Relaxed structures: Cmcm ScGe(001) on Im-3m W(110)

2 cells of ScGe(001) on 6 of W(110), with [1-10] along [1-1-1]; the film is strained by +4.7% and +0.2% in the plane and −1.2% along its normal. The learned potential PET-MAD placed the film on the substrate, for up to three pairs of terminations. DFT then relaxed up to 6 Å on each side of the interface, with the rest of the substrate held and the rest of the film rigid, and the same atoms of each slab alone.

The interface (14 Ge, 14 Sc and 36 W atoms), relaxed in r2SCAN+rVV10:
64
Lattice="5.4713 0 0 -2.7356 7.7376 0 0 0 38.4" pbc="T T F"
W 0.913 1.292 6.895
W 3.648 1.292 6.895
W 0.001 3.872 6.895
W 2.737 3.872 6.895
W -0.911 6.451 6.895
W 1.825 6.451 6.895
W 0.001 0.001 9.046
W 2.737 0.001 9.046
W -0.911 2.58 9.046
W 1.825 2.58 9.046
W -1.823 5.16 9.046
W 0.913 5.16 9.046
W 0.912 1.29 11.274
W 3.648 1.29 11.274
W 0 3.869 11.274
W 2.736 3.869 11.274
W -0.912 6.448 11.274
W 1.824 6.448 11.274
W 1.822 2.578 13.501
W 4.554 2.582 13.505
W -1.825 5.164 13.507
W 0.913 5.157 13.508
W -2.734 7.733 13.505
W 0.005 7.732 13.513
W 0.918 1.29 15.713
W 3.653 1.277 15.732
W -0.009 3.879 15.733
W 2.732 3.872 15.744
W 1.825 6.449 15.758
W -0.907 6.453 15.763
W 0.044 0.02 17.936
W -0.883 2.561 17.918
W 1.836 2.579 17.888
W 2.744 0.008 18.017
W 0.853 5.143 17.966
W 3.571 5.114 17.985
Ge 1.725 6.744 20.016
Ge 3.269 3.251 20.067
Sc 0.577 1.888 20.343
Sc -0.869 5.991 20.421
Sc 3.363 0.936 22.049
Ge -0.623 3.746 22.14
Sc 1.97 4.807 22.064
Ge -2.013 7.64 22.23
Sc 0.489 1.987 23.998
Ge 3.114 3.045 23.961
Sc -0.887 5.84 23.995
Ge 1.718 6.907 23.984
Sc 3.339 0.946 25.857
Ge -0.643 3.747 25.857
Sc 1.971 4.814 25.857
Ge -2.011 7.616 25.857
Sc 0.512 1.987 27.688
Ge 3.121 3.052 27.705
Sc -0.856 5.856 27.688
Ge 1.753 6.921 27.705
Sc 3.419 0.977 29.621
Ge -0.598 3.767 29.559
Sc 2.051 4.846 29.621
Ge -1.966 7.636 29.559
Sc 0.485 1.974 31.354
Sc -0.883 5.843 31.354
Ge 3.407 3.183 31.542
Ge 2.039 7.051 31.542

The strained slab of Cmcm ScGe(001) alone (14 Ge and 14 Sc atoms), relaxed in r2SCAN+rVV10:
28
Lattice="5.4713 0 0 -2.7356 7.7376 0 0 0 25.6" pbc="T T F"
Ge 3.414 3.195 7.057
Ge 2.046 7.064 7.057
Sc 0.474 1.971 7.269
Sc -0.894 5.84 7.269
Sc 3.381 0.974 9.007
Sc 2.014 4.842 9.006
Ge -0.634 3.758 9.066
Ge -2.002 7.627 9.066
Sc 0.508 1.993 10.938
Ge 3.1 3.052 10.928
Sc -0.86 5.862 10.938
Ge 1.732 6.921 10.928
Sc 3.341 0.952 12.8
Ge -0.641 3.754 12.801
Sc 1.973 4.821 12.8
Ge -2.009 7.622 12.801
Sc 0.515 1.994 14.632
Ge 3.123 3.059 14.649
Sc -0.853 5.863 14.632
Ge 1.755 6.927 14.649
Ge -0.596 3.774 16.503
Ge -1.964 7.643 16.503
Sc 3.421 0.984 16.564
Sc 2.053 4.853 16.564
Sc 0.487 1.981 18.298
Sc -0.881 5.85 18.298
Ge 3.409 3.189 18.486
Ge 2.041 7.058 18.486
